Relaxed surfaces of LuHf3Be4Ge4 (Fmm2)

Miller indices refer to the conventional cell with roughly a = 7.5 Å, b = 7.4 Å, c = 13.0 Å. A slab's termination, or an adsorbate's site, needn't be the most stable one. Unless it was free, the lattice is the bulk crystal's, which may come from another functional.

A (111) slab (12 Be, 12 Ge, 9 Hf and 3 Lu atoms), relaxed in r2SCAN with the first 12 atoms held:
36
Lattice="5.2689 0 0 -2.5753 7.0371 0 0 0 28.2731" pbc="T T F"
Ge 3.86 0.548 12.51
Ge -0.059 4.047 12.505
Hf 1.233 1.553 12.913
Lu 2.575 5.06 12.914
Be 3.861 2.55 13.318
Be -0.059 6.081 13.326
Ge 2.516 3.061 14.947
Ge -1.403 6.597 14.957
Hf 3.799 0.564 15.365
Hf -0.118 4.079 15.358
Be 1.172 1.563 15.765
Be 2.516 5.096 15.768
Ge 3.945 2.555 7.496
Ge 0.106 5.968 7.523
Lu 5.222 0.037 7.952
Hf 1.216 3.556 8.197
Be 2.7 0.98 8.419
Be -1.258 4.511 8.428
Ge 1.304 1.512 10.038
Ge 2.634 5.047 10.037
Hf 3.942 2.547 10.468
Hf 0.006 6.027 10.472
Be 5.209 0.036 10.883
Be 1.301 3.521 10.89
Ge -0.194 2.082 17.37
Ge 1.145 5.622 17.37
Lu 2.444 3.1 17.835
Hf -1.488 6.624 17.806
Be 3.705 0.588 18.24
Be -0.215 4.131 18.252
Ge 2.443 1.069 20.119
Hf -0.192 2.074 20.065
Ge -1.467 4.611 20.126
Hf 1.159 5.625 20.078
Be 2.142 3.216 20.592
Be -1.777 6.731 20.586

A (110) slab (16 Be, 16 Ge, 12 Hf and 4 Lu atoms), relaxed in r2SCAN:
48
Lattice="5.2689 0 0 0 13.0514 0 0 0 25.7847" pbc="T T F"
Ge 3.869 2.264 7.468
Be 4.065 4.403 7.755
Hf 1.126 3.315 7.871
Ge 2.467 5.515 8.744
Lu 5.123 0.033 8.845
Ge 2.571 11.871 8.8
Be 2.577 1.089 8.884
Be 2.733 7.671 9.048
Hf 5.101 6.374 9.132
Ge 1.055 8.718 10.012
Be 1.242 10.891 10.221
Ge 1.207 2.156 10.282
Hf 3.836 3.283 10.3
Be 1.224 4.347 10.325
Hf 3.716 9.798 10.32
Ge 5.097 11.939 11.501
Be 5.086 1.083 11.56
Ge 5.095 5.4 11.649
Lu 2.458 6.514 11.584
Be 5.144 7.609 11.592
Hf 2.476 13.037 11.551
Hf 1.126 9.769 12.811
Be 3.76 10.847 12.839
Ge 3.738 2.162 12.896
Be 3.729 4.321 12.946
Ge 3.751 8.688 12.889
Hf 1.094 3.243 12.973
Ge 2.395 11.925 14.136
Be 2.346 1.083 14.192
Hf 5.013 6.511 14.234
Be 2.403 7.608 14.225
Lu 5.032 13.04 14.2
Ge 2.393 5.413 14.284
Hf 3.774 3.273 15.465
Ge 1.014 8.682 15.503
Hf 3.653 9.809 15.485
Be 0.997 10.873 15.46
Be 0.979 4.365 15.564
Ge 1.166 2.192 15.773
Be 4.756 1.146 16.737
Hf 2.388 12.899 16.653
Lu 2.366 6.559 16.939
Be 4.913 7.614 16.901
Ge 4.919 5.346 16.985
Ge 5.022 12.04 17.04
Hf 1.095 9.84 17.914
Be 3.425 10.928 18.03
Ge 3.621 8.789 18.316

A (100) slab (12 Be, 12 Ge, 9 Hf and 3 Lu atoms), relaxed in r2SCAN with the first 12 atoms held:
36
Lattice="7.3673 0 0 -3.6836 6.5257 0 0 0 24.665" pbc="T T F"
Be 1.842 1.095 11.394
Be 5.525 1.095 11.394
Hf 0 3.268 11.401
Hf 3.684 3.268 11.387
Ge -1.842 5.427 11.394
Ge 1.842 5.427 11.394
Ge 1.838 2.184 13.278
Ge 5.529 2.184 13.278
Be -1.838 4.344 13.278
Be 1.838 4.344 13.278
Hf -3.684 6.525 13.278
Lu 0 6.52 13.278
Be 2.534 1.107 7.483
Be 4.833 1.107 7.483
Ge -1.751 5.42 7.473
Ge 1.751 5.42 7.473
Hf 3.684 3.458 7.84
Hf 0 3.394 7.91
Lu 3.684 6.507 9.394
Ge 1.864 2.158 9.451
Ge 5.503 2.158 9.451
Be -1.833 4.376 9.506
Be 1.833 4.376 9.506
Hf 0 6.433 9.608
Hf 0 3.205 15.046
Hf 3.684 3.228 15.095
Be 1.813 1.142 15.188
Be 5.554 1.142 15.188
Ge -1.871 5.408 15.246
Ge 1.871 5.408 15.246
Hf 3.684 0.214 16.801
Lu 0 0.128 17.061
Ge 1.901 2.275 17.147
Ge 5.466 2.275 17.147
Be -1.135 4.38 17.203
Be 1.135 4.38 17.203
